Relaxed structures from a DFT study of interstitial C at the Σ3 (112)[1-10] symmetric tilt grain boundary in CsCl-type RuAl

They can include metastable forms and reference structures, such as a clean host or a free molecule. Learned potentials proposed many of the starting structures, and made any amorphous part.

A periodic cell (Al88CRu88), relaxed in r2SCAN with the first 24 atoms held:
177
Lattice="8.4373 5.1668 0 -8.4373 5.1668 0 0 0 27.0687" pbc="T T T"
Al 1.055 0.953 0
Ru -3.164 3.517 0
Ru 1.055 3.517 0
Ru 5.273 3.517 0
Al -3.164 6.119 0
Al 1.055 6.119 0
Al 5.273 6.119 0
Ru 1.055 8.684 0
Ru -5.273 5.135 1.256
Ru -1.054 5.135 1.256
Ru 3.164 5.135 1.256
Ru 7.382 5.135 1.256
Al -1.054 2.572 1.362
Al 3.164 2.572 1.362
Al -1.055 7.739 1.362
Al 3.164 7.739 1.362
Al -1.054 2.572 25.707
Al 3.164 2.572 25.707
Al -1.055 7.739 25.707
Al 3.164 7.739 25.707
Ru -5.273 5.135 25.813
Ru -1.054 5.135 25.813
Ru 3.164 5.135 25.813
Ru 7.382 5.135 25.813
Ru 1.053 6.846 2.45
Ru 1.053 1.68 2.451
Al -3.165 4.268 2.511
Al 1.053 4.268 2.512
Al 5.271 4.268 2.511
Ru -3.166 6.846 2.451
Ru 5.272 6.847 2.451
Al 1.053 9.434 2.509
Al -1.057 0.878 3.738
Ru -5.275 3.455 3.729
Ru -1.056 3.455 3.732
Ru 3.163 3.455 3.732
Al -5.275 6.044 3.738
Al -1.056 6.044 3.738
Al 3.161 6.044 3.738
Ru -1.057 8.621 3.728
Al -3.167 2.573 4.911
Al 1.053 2.572 4.908
Ru -7.384 5.163 4.915
Ru -3.164 5.163 4.919
Ru 1.054 5.162 4.922
Ru 5.271 5.164 4.919
Al -3.164 7.739 4.911
Al 1.053 7.736 4.903
Ru -1.057 1.744 6.155
Al -5.272 4.326 6.151
Al -1.056 4.328 6.16
Al 3.164 4.328 6.16
Ru -5.274 6.91 6.155
Ru -1.054 6.908 6.157
Ru 3.16 6.908 6.157
Al -1.057 9.493 6.151
Al 1.054 0.848 7.334
Ru 1.055 3.436 7.347
Al -3.162 6.02 7.346
Al 5.27 6.02 7.346
Ru 1.054 8.596 7.336
Ru -3.166 3.436 7.352
Ru 5.275 3.436 7.351
Al 1.054 6.015 7.356
Al -1.058 2.608 8.595
Al 3.168 2.608 8.595
Ru -5.271 5.181 8.572
Ru -1.06 5.18 8.59
Ru 3.168 5.181 8.59
Ru 7.379 5.181 8.571
Al -1.05 7.771 8.599
Al 3.16 7.771 8.599
Al 1.055 9.457 9.721
Ru 1.055 1.721 9.752
Al -3.173 4.305 9.77
Al 1.055 4.317 9.76
Al 5.283 4.306 9.77
Ru -3.16 6.892 9.775
Ru 1.055 6.889 9.784
Ru 5.27 6.892 9.775
Al -1.072 0.913 10.97
Al -5.253 6.08 10.971
Al -1.061 6.078 11.01
Al 3.173 6.078 11.011
Ru -5.271 3.495 11.06
Ru -1.077 3.505 11.06
Ru 3.188 3.506 11.06
Ru -1.057 8.661 11.06
Al 1.056 2.731 12.02
Al -3.164 2.588 12.162
Ru -7.382 5.174 12.158
Al -3.164 7.755 12.162
Al 1.054 7.761 12.175
Ru -3.185 5.199 12.271
Ru 1.055 5.228 12.269
Ru 5.297 5.2 12.271
C 1.054 1.393 13.533
Ru -0.969 1.624 13.533
Al -5.292 4.193 13.533
Al -1.066 4.241 13.533
Al 3.176 4.242 13.533
Ru -5.36 6.793 13.534
Ru -1.065 6.826 13.534
Ru 3.172 6.828 13.534
Al -1.034 9.358 13.533
Ru -3.186 5.201 14.796
Ru 1.054 5.23 14.798
Ru 5.295 5.202 14.796
Al -3.164 2.59 14.904
Ru -7.383 5.175 14.909
Al -3.163 7.757 14.904
Al 1.055 7.762 14.892
Al 1.056 2.732 15.045
Ru -5.27 3.497 16.006
Ru -1.077 3.507 16.006
Ru 3.188 3.508 16.006
Ru -1.056 8.663 16.006
Al -1.074 0.915 16.097
Al -5.254 6.082 16.096
Al -1.062 6.079 16.057
Al 3.172 6.08 16.057
Ru 1.055 1.722 17.314
Al -3.172 4.307 17.297
Al 1.056 4.319 17.307
Al 5.285 4.307 17.297
Ru -3.16 6.894 17.291
Ru 1.055 6.891 17.282
Ru 5.269 6.894 17.291
Al 1.056 9.459 17.346
Al -1.059 2.609 18.472
Al 3.167 2.61 18.472
Ru -5.27 5.183 18.495
Ru -1.059 5.182 18.477
Ru 3.17 5.182 18.477
Ru 7.381 5.183 18.496
Al -1.051 7.772 18.468
Al 3.159 7.773 18.469
Al 1.055 0.849 19.733
Ru -3.167 3.437 19.715
Ru 1.053 3.437 19.719
Ru 5.274 3.437 19.716
Al -3.161 6.02 19.721
Al 1.055 6.016 19.712
Al 5.271 6.021 19.722
Ru 1.053 8.597 19.731
Ru -1.056 1.744 20.914
Al -5.273 4.327 20.917
Al -1.058 4.328 20.908
Al 3.163 4.328 20.908
Ru -5.272 6.911 20.913
Ru -1.052 6.908 20.911
Ru 3.161 6.908 20.912
Al -1.058 9.493 20.918
Ru -3.165 5.163 22.149
Ru 1.053 5.162 22.146
Ru 5.27 5.163 22.149
Al -3.166 2.572 22.157
Al 1.054 2.571 22.16
Ru -7.385 5.162 22.153
Al -3.162 7.739 22.157
Al 1.054 7.736 22.165
Al -1.058 0.877 23.331
Ru -5.274 3.454 23.34
Ru -1.056 3.455 23.337
Ru 3.163 3.454 23.337
Al -5.276 6.044 23.331
Al -1.057 6.043 23.33
Al 3.16 6.043 23.33
Ru -1.056 8.621 23.341
Ru 1.053 1.679 24.619
Al -3.164 4.267 24.557
Al 1.054 4.267 24.556
Al 5.272 4.267 24.558
Ru -3.166 6.845 24.618
Ru 1.053 6.845 24.62
Ru 5.272 6.845 24.618
Al 1.054 9.434 24.559

A periodic cell (Al88CRu88), relaxed in r2SCAN with the first 24 atoms held:
177
Lattice="8.4373 5.1668 0 -8.4373 5.1668 0 0 0 27.0687" pbc="T T T"
Al 1.055 0.953 0
Ru -3.164 3.517 0
Ru 1.055 3.517 0
Ru 5.273 3.517 0
Al -3.164 6.119 0
Al 1.055 6.119 0
Al 5.273 6.119 0
Ru 1.055 8.684 0
Ru -5.273 5.135 1.256
Ru -1.054 5.135 1.256
Ru 3.164 5.135 1.256
Ru 7.382 5.135 1.256
Al -1.054 2.572 1.362
Al 3.164 2.572 1.362
Al -1.055 7.739 1.362
Al 3.164 7.739 1.362
Al -1.054 2.572 25.707
Al 3.164 2.572 25.707
Al -1.055 7.739 25.707
Al 3.164 7.739 25.707
Ru -5.273 5.135 25.813
Ru -1.054 5.135 25.813
Ru 3.164 5.135 25.813
Ru 7.382 5.135 25.813
Ru 1.052 1.691 2.45
Ru 1.053 6.857 2.45
Al -3.164 4.279 2.509
Al 1.054 4.279 2.512
Al 5.271 4.28 2.512
Ru -3.165 6.858 2.45
Ru 5.271 6.857 2.45
Al 1.052 9.446 2.509
Al -1.06 0.894 3.736
Ru -5.275 3.468 3.719
Ru -1.057 3.471 3.728
Ru 3.163 3.471 3.732
Al -5.276 6.059 3.731
Al -1.055 6.06 3.737
Al 3.162 6.058 3.735
Ru -1.056 8.638 3.729
Al -3.168 2.597 4.909
Al 1.051 2.597 4.91
Ru -7.386 5.189 4.911
Ru -3.163 5.189 4.912
Ru 1.054 5.187 4.923
Ru 5.271 5.187 4.923
Al -3.163 7.764 4.911
Al 1.055 7.763 4.909
Al -5.274 4.346 6.122
Ru -5.275 6.935 6.141
Ru -1.061 1.774 6.153
Al -1.061 4.36 6.154
Al 3.163 4.353 6.163
Ru -1.05 6.94 6.154
Ru 3.162 6.93 6.151
Al -1.05 9.526 6.154
Al 1.048 0.893 7.333
Ru -3.173 3.478 7.345
Ru 1.041 3.479 7.349
Ru 5.286 3.481 7.349
Al -3.159 6.061 7.334
Ru 1.063 8.644 7.345
Al 1.058 6.061 7.361
Al 5.269 6.062 7.36
Al 3.165 2.674 8.542
Ru -5.274 5.2 8.53
Al -1.091 2.659 8.591
Ru -1.053 5.231 8.584
Ru 3.164 5.223 8.597
Ru 7.38 5.231 8.584
Al -1.019 7.826 8.591
Al 3.164 7.801 8.581
Ru 1.008 1.799 9.751
Al -3.158 4.356 9.752
Al 1.043 4.365 9.782
Al 5.287 4.365 9.782
Ru 1.079 6.948 9.804
Ru 5.25 6.947 9.804
Ru -3.118 6.966 9.751
Al 1.049 9.523 9.751
Al -5.273 6.328 10.701
Al -1.063 0.95 10.998
Al -1.044 6.117 10.998
Al 3.165 6.111 11.023
Ru -5.274 3.54 11.113
Ru -1.075 3.543 11.074
Ru 3.164 3.58 11.071
Ru -1.034 8.71 11.074
Al -3.143 2.615 12.203
Al 1.037 2.662 12.156
Ru -7.285 5.258 12.203
Ru -3.262 5.259 12.203
Al -3.147 7.829 12.156
Al 1.032 7.781 12.203
C -5.273 5.186 12.277
Ru 1.047 5.239 12.295
Ru 5.28 5.239 12.294
Ru -1.021 1.632 13.52
Al -1.098 4.212 13.54
Ru -1.092 6.798 13.52
Al -1.015 9.379 13.541
Al 3.163 4.198 13.552
Ru -5.274 6.757 13.56
Ru 3.162 6.771 13.557
Al -5.273 4.038 13.862
Ru -7.403 5.136 14.85
Ru 1.037 5.141 14.807
Ru 5.286 5.142 14.807
Al -3.149 2.531 14.932
Al 1.065 2.528 14.902
Ru -3.147 5.136 14.85
Al -3.174 7.695 14.901
Al 1.039 7.698 14.933
Ru -1.032 3.435 16.004
Ru 3.164 3.431 15.997
Ru -1.077 8.601 16.004
Al -1.053 0.853 16.058
Ru -5.274 3.379 16.136
Al -5.274 5.991 16.07
Al -1.058 6.02 16.058
Al 3.162 5.986 16.065
Ru 1.059 1.665 17.29
Al -3.142 4.247 17.294
Al 1.062 4.238 17.297
Al 5.268 4.238 17.297
Ru -3.171 6.832 17.29
Ru 1.049 6.824 17.301
Ru 5.276 6.824 17.3
Al 1.033 9.414 17.294
Al 3.162 2.549 18.47
Al -1.05 2.555 18.466
Ru -5.274 5.123 18.491
Ru -1.049 5.132 18.483
Ru 3.164 5.122 18.485
Ru 7.377 5.131 18.483
Al -1.063 7.722 18.466
Al 3.162 7.698 18.527
Al 1.052 0.81 19.718
Ru -3.159 3.395 19.718
Ru 1.054 3.393 19.717
Ru 5.27 3.393 19.718
Al -3.163 5.976 19.717
Al 1.057 5.976 19.727
Al 5.27 5.976 19.727
Ru 1.045 8.562 19.718
Ru -1.055 1.707 20.911
Al -5.276 4.286 20.913
Al -1.054 4.293 20.911
Al 3.162 4.289 20.913
Ru -5.274 6.872 20.913
Ru -1.056 6.874 20.911
Ru 3.163 6.866 20.932
Al -1.06 9.46 20.912
Ru -7.385 5.136 22.147
Ru -3.166 5.136 22.147
Al -3.163 2.546 22.158
Al 1.054 2.545 22.159
Ru 1.052 5.135 22.152
Ru 5.27 5.136 22.152
Al -3.165 7.712 22.159
Al 1.052 7.713 22.158
Al -1.057 0.858 23.33
Ru -5.275 3.434 23.339
Ru -1.056 3.436 23.337
Ru 3.163 3.434 23.338
Al -5.276 6.024 23.331
Al -1.058 6.025 23.33
Al 3.16 6.021 23.341
Ru -1.056 8.602 23.337
Ru 1.053 1.667 24.618
Al -3.165 4.255 24.557
Al 1.054 4.255 24.559
Al 5.272 4.254 24.559
Ru -3.166 6.833 24.618
Ru 1.051 6.835 24.619
Ru 5.273 6.834 24.618
Al 1.054 9.422 24.558

A periodic cell (Al88CRu88), relaxed in r2SCAN with the first 24 atoms held:
177
Lattice="8.4373 5.1668 0 -8.4373 5.1668 0 0 0 27.0687" pbc="T T T"
Al 1.055 0.953 0
Ru -3.164 3.517 0
Ru 1.055 3.517 0
Ru 5.273 3.517 0
Al -3.164 6.119 0
Al 1.055 6.119 0
Al 5.273 6.119 0
Ru 1.055 8.684 0
Ru -5.273 5.135 1.256
Ru -1.054 5.135 1.256
Ru 3.164 5.135 1.256
Ru 7.382 5.135 1.256
Al -1.054 2.572 1.362
Al 3.164 2.572 1.362
Al -1.055 7.739 1.362
Al 3.164 7.739 1.362
Al -1.054 2.572 25.707
Al 3.164 2.572 25.707
Al -1.055 7.739 25.707
Al 3.164 7.739 25.707
Ru -5.273 5.135 25.813
Ru -1.054 5.135 25.813
Ru 3.164 5.135 25.813
Ru 7.382 5.135 25.813
Ru 1.053 1.681 2.445
Al -3.168 4.273 2.511
Al 1.053 4.272 2.507
Al 5.275 4.273 2.512
Ru -3.166 6.851 2.452
Ru 1.053 6.85 2.451
Ru 5.272 6.851 2.452
Al 1.053 9.437 2.514
Al -1.055 0.882 3.737
Ru -5.274 3.461 3.736
Ru -1.059 3.461 3.723
Ru 3.166 3.461 3.723
Al -5.278 6.049 3.737
Al -1.06 6.051 3.738
Al 3.164 6.051 3.739
Ru -1.056 8.627 3.736
Al -3.159 2.583 4.916
Al 1.054 2.573 4.877
Ru -7.384 5.166 4.926
Ru -3.171 5.173 4.919
Ru 1.053 5.17 4.91
Ru 5.278 5.173 4.92
Al 1.054 7.745 4.914
Al -3.17 7.75 4.915
Al -1.064 4.338 6.142
Al 3.172 4.339 6.143
Ru -1.043 1.752 6.152
Al -5.275 4.341 6.173
Ru -5.285 6.919 6.152
Ru -1.066 6.921 6.157
Ru 3.174 6.923 6.157
Al -1.055 9.507 6.173
Ru 1.054 3.431 7.295
Al -3.198 6.046 7.346
Al 5.308 6.046 7.346
Al 1.056 6.058 7.309
Al 1.055 0.864 7.369
Ru -3.164 3.46 7.361
Ru 5.273 3.459 7.361
Ru 1.055 8.62 7.355
Al -1.057 2.622 8.581
Al 3.166 2.623 8.581
Ru -5.293 5.208 8.617
Ru -1.11 5.209 8.564
Ru 3.22 5.21 8.564
Ru 7.403 5.207 8.617
Al -1.068 7.794 8.603
Al 3.179 7.794 8.604
Al 1.055 4.509 9.46
Al -3.172 4.303 9.795
Al 5.284 4.303 9.794
Ru -3.19 6.9 9.799
Ru 1.055 6.937 9.774
Ru 5.3 6.901 9.8
Al 1.056 9.485 9.765
Ru 1.054 1.823 9.874
Al -1.074 6.078 10.985
Al 3.186 6.08 10.986
Al -1.071 0.855 11.058
Ru -5.273 3.474 11.078
Ru -1 3.46 11.106
C 1.055 3.483 11.108
Ru 3.11 3.463 11.104
Al -5.256 6.024 11.058
Ru -1.054 8.639 11.078
Al -3.174 2.565 12.187
Ru 1.055 5.125 12.186
Al -3.156 7.732 12.186
Al 1.054 7.686 12.166
Ru -7.382 5.036 12.255
Ru -3.133 5.164 12.283
Ru 5.242 5.163 12.282
Al 1.053 2.218 12.568
Al -5.251 4.19 13.55
Ru -1.026 6.775 13.526
Ru 3.13 6.776 13.527
Al -1.079 9.357 13.549
Ru -1.12 1.621 13.587
Al -1.057 4.189 13.592
Al 3.165 4.189 13.592
Ru -5.212 6.787 13.588
Ru -7.384 5.207 14.793
Ru -3.151 5.176 14.827
Ru 1.053 5.176 14.799
Ru 5.257 5.176 14.826
Al -3.186 2.576 14.916
Al -3.142 7.743 14.915
Al 1.055 7.759 14.892
Al 1.055 2.607 15.052
Ru -5.278 3.466 16
Ru -1.084 3.463 16.04
Ru 3.194 3.464 16.039
Ru -1.049 8.633 15.999
Al -1.054 0.874 16.083
Al -5.276 6.041 16.083
Al -1.042 6.045 16.06
Al 3.15 6.046 16.059
Ru 1.054 1.692 17.333
Al -3.177 4.276 17.306
Al 1.055 4.29 17.284
Al 5.289 4.276 17.305
Ru -3.157 6.861 17.29
Ru 1.054 6.871 17.279
Ru 5.264 6.861 17.291
Al 1.056 9.447 17.275
Al -1.067 2.582 18.484
Al 3.173 2.582 18.484
Ru -5.278 5.157 18.486
Ru -1.055 5.16 18.483
Ru 3.165 5.16 18.482
Ru 7.388 5.157 18.486
Al -1.053 7.75 18.466
Al 3.159 7.75 18.467
Al 1.055 0.83 19.742
Ru -3.171 3.418 19.721
Ru 1.053 3.422 19.714
Ru 5.276 3.418 19.721
Al -3.166 6 19.719
Al 1.055 6.003 19.712
Al 5.274 6 19.719
Ru 1.053 8.586 19.71
Ru -1.057 1.727 20.917
Al -5.279 4.311 20.913
Al -1.057 4.311 20.91
Al 3.162 4.311 20.91
Ru -5.272 6.893 20.918
Ru -1.054 6.893 20.91
Ru 3.163 6.893 20.91
Al -1.054 9.478 20.914
Ru -3.166 5.151 22.148
Ru 1.052 5.153 22.146
Ru 5.271 5.151 22.148
Al -3.166 2.56 22.16
Al 1.054 2.562 22.156
Ru -7.385 5.151 22.155
Al -3.163 7.727 22.16
Al 1.054 7.729 22.154
Al -1.059 0.868 23.333
Ru -5.275 3.446 23.338
Ru -1.055 3.447 23.338
Ru 3.163 3.447 23.338
Al -5.275 6.035 23.333
Al -1.057 6.036 23.329
Al 3.161 6.035 23.329
Ru -1.055 8.613 23.338
Ru 1.053 1.674 24.618
Al -3.165 4.262 24.557
Al 1.054 4.263 24.556
Al 5.273 4.262 24.557
Ru -3.165 6.84 24.619
Ru 1.053 6.84 24.617
Ru 5.271 6.84 24.619
Al 1.054 9.428 24.56

A periodic cell (Al88CRu88), relaxed in r2SCAN with the first 24 atoms held:
177
Lattice="8.4373 5.1668 0 -8.4373 5.1668 0 0 0 27.0687" pbc="T T T"
Al 1.055 0.953 0
Ru -3.164 3.517 0
Ru 1.055 3.517 0
Ru 5.273 3.517 0
Al -3.164 6.119 0
Al 1.055 6.119 0
Al 5.273 6.119 0
Ru 1.055 8.684 0
Ru -5.273 5.135 1.256
Ru -1.054 5.135 1.256
Ru 3.164 5.135 1.256
Ru 7.382 5.135 1.256
Al -1.054 2.572 1.362
Al 3.164 2.572 1.362
Al -1.055 7.739 1.362
Al 3.164 7.739 1.362
Al -1.054 2.572 25.707
Al 3.164 2.572 25.707
Al -1.055 7.739 25.707
Al 3.164 7.739 25.707
Ru -5.273 5.135 25.813
Ru -1.054 5.135 25.813
Ru 3.164 5.135 25.813
Ru 7.382 5.135 25.813
Ru 1.05 1.68 2.454
Al -3.168 4.267 2.512
Al 1.051 4.267 2.513
Al 5.269 4.267 2.513
Ru -3.168 6.846 2.453
Ru 1.05 6.846 2.453
Ru 5.269 6.846 2.453
Al 1.051 9.434 2.513
Al -1.063 0.875 3.74
Ru -5.28 3.453 3.733
Ru -1.061 3.453 3.733
Ru 3.157 3.453 3.734
Al -5.281 6.042 3.739
Al -1.062 6.042 3.74
Al 3.157 6.042 3.74
Ru -1.061 8.62 3.733
Al -3.174 2.569 4.912
Al 1.045 2.572 4.918
Ru -7.392 5.162 4.922
Ru -3.173 5.16 4.922
Ru 1.046 5.161 4.923
Ru 5.263 5.16 4.924
Al -3.173 7.736 4.912
Al 1.046 7.737 4.912
Ru -1.068 1.738 6.16
Al -5.284 4.324 6.159
Al -1.065 4.322 6.16
Al 3.15 4.323 6.164
Ru -5.285 6.906 6.16
Ru -1.066 6.905 6.158
Ru 3.152 6.905 6.159
Al -1.067 9.491 6.161
Al -3.177 6.013 7.347
Al 1.041 0.851 7.352
Ru -3.178 3.43 7.351
Ru 1.039 3.435 7.364
Ru 5.259 3.432 7.352
Al 1.042 6.016 7.35
Al 5.257 6.014 7.354
Ru 1.042 8.602 7.351
Al -1.076 2.6 8.604
Al 3.147 2.601 8.601
Ru -5.289 5.176 8.588
Ru -1.069 5.174 8.586
Ru 3.145 5.175 8.594
Ru 7.366 5.181 8.59
Al -1.069 7.769 8.595
Al 3.149 7.766 8.6
Ru 1.033 1.721 9.782
Al -3.185 4.289 9.762
Al 1.035 4.301 9.8
Al 5.256 4.294 9.768
Ru -3.18 6.88 9.77
Ru 1.039 6.886 9.773
Ru 5.249 6.878 9.787
Al 1.041 9.463 9.769
Al -1.079 0.911 11.013
Al -5.294 6.07 10.997
Al -1.065 6.067 10.99
Al 3.13 6.066 11.019
Ru -1.072 8.673 11.045
Ru -5.293 3.487 11.062
Ru -1.092 3.488 11.063
Ru 3.155 3.485 11.059
Al -3.18 7.759 12.132
Al 1.034 7.761 12.14
Al -3.193 2.591 12.168
Al 1.031 2.608 12.156
Ru -7.406 5.209 12.248
Ru -3.189 5.194 12.229
Ru 1.03 5.194 12.263
Ru 5.243 5.199 12.258
Ru -1.075 1.7 13.538
Al -5.319 4.217 13.509
Al 3.106 4.235 13.514
Al -1.061 4.267 13.512
Ru -5.298 6.829 13.513
Ru 3.114 6.814 13.546
Ru -1.078 6.873 13.462
Al -1.074 9.436 13.497
Ru -3.241 5.205 14.744
Ru -7.404 5.233 14.777
Ru 5.255 5.238 14.771
Al -3.206 7.822 14.822
Al -3.188 2.626 14.886
Al 1.057 2.616 14.879
Ru 1.003 5.26 14.907
Al 1.027 7.825 14.854
Al -1.352 6.315 15.849
Al -1.064 0.947 16.043
Ru -5.302 3.489 15.989
Ru 3.199 3.489 15.961
Ru -1.055 3.553 16.002
Al -5.29 6.069 16.042
Ru -1.076 8.738 15.968
Al 3.196 6.081 16.07
C 0.008 5.207 16.638
Ru 1.055 1.683 17.271
Al -3.203 4.329 17.26
Al 5.278 4.334 17.278
Ru -3.207 6.926 17.278
Ru 1.025 6.865 17.258
Ru 5.292 6.926 17.265
Al 1.051 9.462 17.269
Al 1.347 4.09 17.442
Ru -1 5.184 18.368
Al -1.037 2.588 18.483
Al 3.189 2.583 18.511
Ru -5.277 5.182 18.466
Ru 3.226 5.212 18.505
Ru 7.392 5.188 18.46
Al -1.078 7.804 18.45
Al 3.183 7.786 18.464
Al 1.063 0.837 19.719
Ru -3.134 3.471 19.686
Ru 5.282 3.455 19.71
Al -3.167 6.035 19.704
Al 1.084 6.014 19.729
Al 5.314 6.05 19.721
Ru 1.059 8.588 19.682
Ru 1.059 3.421 19.768
Ru -1.034 1.742 20.918
Al -5.267 4.321 20.894
Al -1.054 4.329 20.911
Al 3.179 4.326 20.924
Ru -5.268 6.902 20.925
Ru -1.048 6.893 20.871
Ru 3.18 6.912 20.906
Al -1.041 9.49 20.9
Al -3.155 2.579 22.142
Ru -7.375 5.155 22.147
Ru -3.163 5.166 22.139
Ru 1.059 5.161 22.148
Ru 5.284 5.165 22.146
Al -3.15 7.738 22.148
Al 1.057 7.734 22.142
Al 1.065 2.563 22.187
Al -1.051 0.874 23.332
Ru -5.271 3.453 23.332
Ru -1.053 3.456 23.341
Ru 3.175 3.453 23.344
Al -5.269 6.039 23.334
Al -1.055 6.047 23.316
Al 3.167 6.044 23.326
Ru -1.049 8.617 23.33
Ru 1.056 1.677 24.624
Al -3.165 4.269 24.551
Al 1.057 4.268 24.556
Al 5.28 4.268 24.555
Ru -3.162 6.845 24.616
Ru 1.054 6.845 24.616
Ru 5.273 6.848 24.615
Al 1.055 9.431 24.555

A periodic cell (Al88CRu88), relaxed in r2SCAN with the first 24 atoms held:
177
Lattice="8.4373 5.1668 0 -8.4373 5.1668 0 0 0 27.0687" pbc="T T T"
Al 1.055 0.953 0
Ru -3.164 3.517 0
Ru 1.055 3.517 0
Ru 5.273 3.517 0
Al -3.164 6.119 0
Al 1.055 6.119 0
Al 5.273 6.119 0
Ru 1.055 8.684 0
Ru -5.273 5.135 1.256
Ru -1.054 5.135 1.256
Ru 3.164 5.135 1.256
Ru 7.382 5.135 1.256
Al -1.054 2.572 1.362
Al 3.164 2.572 1.362
Al -1.055 7.739 1.362
Al 3.164 7.739 1.362
Al -1.054 2.572 25.707
Al 3.164 2.572 25.707
Al -1.055 7.739 25.707
Al 3.164 7.739 25.707
Ru -5.273 5.135 25.813
Ru -1.054 5.135 25.813
Ru 3.164 5.135 25.813
Ru 7.382 5.135 25.813
Ru 1.049 1.685 2.447
Ru -3.162 6.852 2.447
Al -3.167 4.271 2.51
Al 1.051 4.274 2.512
Al 5.274 4.274 2.513
Ru 1.054 6.849 2.455
Ru 5.271 6.85 2.455
Al 1.055 9.437 2.51
Al -1.054 0.886 3.741
Ru -5.274 3.452 3.733
Ru -1.061 3.462 3.73
Ru 3.162 3.458 3.719
Al -5.275 6.037 3.701
Al 3.162 6.047 3.744
Al -1.06 6.053 3.74
Ru -1.05 8.629 3.73
Al -3.166 2.583 4.926
Al 1.047 2.585 4.9
Ru -7.375 5.172 4.915
Ru -3.173 5.172 4.915
Ru 1.043 5.175 4.923
Ru 5.283 5.175 4.923
Al 1.056 7.75 4.926
Al -3.159 7.751 4.9
Al 3.164 4.361 6.115
Ru -5.274 6.889 6.091
Ru -1.054 1.759 6.162
Al -5.274 4.325 6.16
Al -1.091 4.35 6.157
Ru -1.056 6.925 6.162
Ru 3.164 6.917 6.167
Al -1.019 9.517 6.158
Al 1.053 0.87 7.331
Ru 0.996 3.468 7.334
Ru 5.332 3.468 7.335
Al -3.162 6.036 7.331
Ru -3.185 3.458 7.381
Al 1.036 6.041 7.36
Al 5.293 6.041 7.36
Ru 1.076 8.625 7.381
Al 3.164 2.831 8.255
Al -1.065 2.603 8.616
Ru -1.089 5.193 8.614
Ru 3.165 5.232 8.592
Ru 7.419 5.193 8.615
Al -1.042 7.77 8.615
Al 3.164 7.78 8.617
Ru -5.274 5.223 8.653
Ru 1.16 1.71 9.808
Al -3.15 4.253 9.825
Al 1.039 4.308 9.766
Al 5.292 4.31 9.766
C -5.273 6.879 9.831
Ru -3.27 6.879 9.807
Ru 1.056 6.866 9.805
Ru 5.273 6.868 9.804
Al 1.043 9.419 9.826
Al -1.068 0.866 11.034
Ru 3.166 3.383 11.048
Al -1.042 6.033 11.033
Al 3.165 5.997 11.034
Ru -5.272 3.378 11.1
Ru -1.025 3.445 11.083
Ru -1.082 8.611 11.083
Al -5.272 5.771 11.413
Al -3.144 2.534 12.192
Al 1.043 2.539 12.232
Al -3.152 7.705 12.233
Al 1.035 7.702 12.192
Ru -7.454 5.13 12.318
Ru -3.094 5.129 12.319
Ru 1.074 5.135 12.271
Ru 5.251 5.135 12.272
Ru -1.065 1.618 13.56
Al -5.276 4.177 13.583
Al -1.018 4.18 13.572
Al 3.162 4.198 13.555
Ru -5.276 6.815 13.632
Ru -1.049 6.785 13.56
Ru 3.162 6.79 13.56
Al -1.094 9.348 13.571
Ru -7.395 5.189 14.839
Ru -3.156 5.19 14.838
Ru 1.067 5.196 14.816
Ru 5.257 5.196 14.817
Al -3.164 2.592 14.917
Al 1.052 2.593 14.936
Al -3.161 7.76 14.935
Al 1.055 7.759 14.917
Ru -5.272 3.476 16.019
Ru -1.056 3.473 16.019
Ru 3.165 3.487 16.027
Ru -1.052 8.639 16.019
Al -1.064 0.886 16.077
Al -5.275 6.052 16.105
Al -1.048 6.052 16.077
Al 3.163 6.063 16.081
Ru 1.049 1.708 17.302
Al -3.163 4.286 17.307
Al 1.053 4.29 17.298
Al 5.277 4.29 17.298
Ru -3.16 6.875 17.301
Ru 1.054 6.877 17.295
Ru 5.272 6.877 17.295
Al 1.056 9.453 17.306
Al -1.058 2.592 18.479
Al 3.163 2.59 18.477
Ru -5.273 5.164 18.495
Ru -1.054 5.167 18.487
Ru 3.164 5.167 18.488
Ru 7.382 5.167 18.487
Al -1.054 7.758 18.478
Al 3.163 7.756 18.479
Al 1.054 0.84 19.726
Ru -3.166 3.425 19.723
Ru 1.053 3.426 19.72
Ru 5.271 3.426 19.719
Al -3.163 6.007 19.726
Al 1.055 6.008 19.722
Al 5.274 6.008 19.722
Ru 1.053 8.592 19.723
Ru -1.055 1.732 20.916
Al -5.275 4.315 20.918
Al -1.057 4.317 20.913
Al 3.162 4.316 20.914
Ru -5.273 6.899 20.916
Ru -1.055 6.899 20.916
Ru 3.164 6.898 20.916
Al -1.057 9.484 20.914
Al -3.164 2.564 22.161
Al 1.054 2.565 22.16
Ru -7.385 5.155 22.152
Ru -3.166 5.155 22.152
Ru 1.052 5.155 22.15
Ru 5.271 5.155 22.15
Al -3.164 7.732 22.159
Al 1.055 7.731 22.161
Al -1.058 0.872 23.332
Ru -5.274 3.449 23.34
Ru -1.055 3.45 23.339
Ru 3.163 3.449 23.339
Al -5.276 6.038 23.333
Al -1.057 6.039 23.332
Al 3.161 6.038 23.333
Ru -1.055 8.616 23.339
Ru 1.052 1.676 24.619
Al -3.165 4.264 24.559
Al 1.054 4.264 24.558
Al 5.273 4.264 24.558
Ru -3.166 6.843 24.619
Ru 1.053 6.842 24.619
Ru 5.272 6.842 24.619
Al 1.054 9.431 24.559
